Relaxed point defects in CoB (Pnma)

Each is one defect in a periodic cell, named by the atoms that it adds and removes. Nearby atoms may have rearranged, and its site needn't be the most stable one. Unless it was free, the lattice is the bulk crystal's, which may come from another functional.

P in place of one Co atom (B48Co47P), relaxed in r2SCAN:
96
Lattice="-5.1139 0 7.7629 5.1139 0 7.7629 5.1139 9.1335 0" pbc="T T T"
Co 3.473 6.859 1.448
B 4.932 8.349 1.496
B 0.186 0.761 2.437
Co 1.655 2.294 2.417
Co 1.656 5.329 2.441
B 5.293 6.838 2.44
Co -0.909 2.274 3.397
B 2.726 3.82 3.405
Co 4.207 5.331 3.4
B 2.728 6.853 3.408
Co 4.205 8.381 3.397
Co 0.919 0.761 4.373
B 2.378 2.295 4.359
Co 0.909 3.81 4.384
B 2.393 5.338 4.379
Co 6.022 6.846 4.384
B 2.388 8.373 4.374
B 7.492 8.361 4.359
Co 3.39 0.761 5.297
B -0.167 2.283 5.343
Co 3.461 3.799 5.341
B -0.172 5.328 5.348
B 4.942 5.328 5.348
Co 3.463 6.866 5.345
B 4.947 8.373 5.343
Co -1.653 0.761 5.353
B 0.17 0.761 6.313
Co 1.653 2.294 6.317
B 0.168 3.81 6.315
B 5.277 3.808 6.308
Co 1.647 5.337 6.32
Co 6.761 5.319 6.32
B 0.163 6.848 6.308
B 5.281 6.846 6.315
Co 1.594 8.41 6.34
Co 6.767 8.362 6.317
B -2.359 0.761 7.327
B 2.674 0.761 7.269
Co 4.256 2.217 7.29
Co -0.892 2.293 7.28
B -2.381 3.806 7.278
B 2.72 3.811 7.283
Co -0.906 5.336 7.277
Co 4.208 5.319 7.277
B 2.733 6.85 7.278
B 7.834 6.845 7.283
Co 4.222 8.363 7.28
Co 9.37 8.439 7.29
P -4.386 0.761 7.984
B 2.384 2.288 8.246
B 7.498 8.367 8.246
Co 0.906 0.761 8.264
B -2.663 2.302 8.281
Co 0.912 3.815 8.261
Co 6.035 3.805 8.259
B 2.395 5.329 8.253
B 7.509 5.327 8.253
Co 6.026 6.841 8.261
Co 0.921 6.851 8.259
B 2.451 8.354 8.281
Co -1.596 0.761 9.221
Co 3.449 0.761 9.21
B -0.145 2.292 9.227
Co -1.636 3.824 9.221
Co 3.473 3.797 9.211
B -0.162 5.331 9.226
B 4.952 5.324 9.226
Co 3.478 6.832 9.221
B 4.969 8.364 9.227
B 4.932 2.306 9.259
B 0.199 0.761 10.19
Co 1.665 2.291 10.2
B 0.176 3.812 10.196
B 5.293 3.817 10.203
Co 1.656 5.327 10.204
B 5.29 6.844 10.196
Co 1.655 8.362 10.18
Co 6.779 8.365 10.2
B -2.396 0.761 11.12
Co -0.918 2.287 11.146
Co 4.196 8.369 11.146
B 2.737 0.761 11.168
B 2.728 3.803 11.171
Co 4.207 5.325 11.163
B 2.726 6.836 11.168
Co 0.923 0.761 12.088
B 2.388 2.283 12.137
Co 0.907 3.807 12.138
B 2.393 5.318 12.142
Co 6.021 6.849 12.138
B -0.192 2.316 13.044
B 4.922 8.34 13.044
Co 3.463 3.789 13.108
Co 3.461 6.857 13.104
B 0.067 0.761 13.852
Co 1.594 2.246 14.103
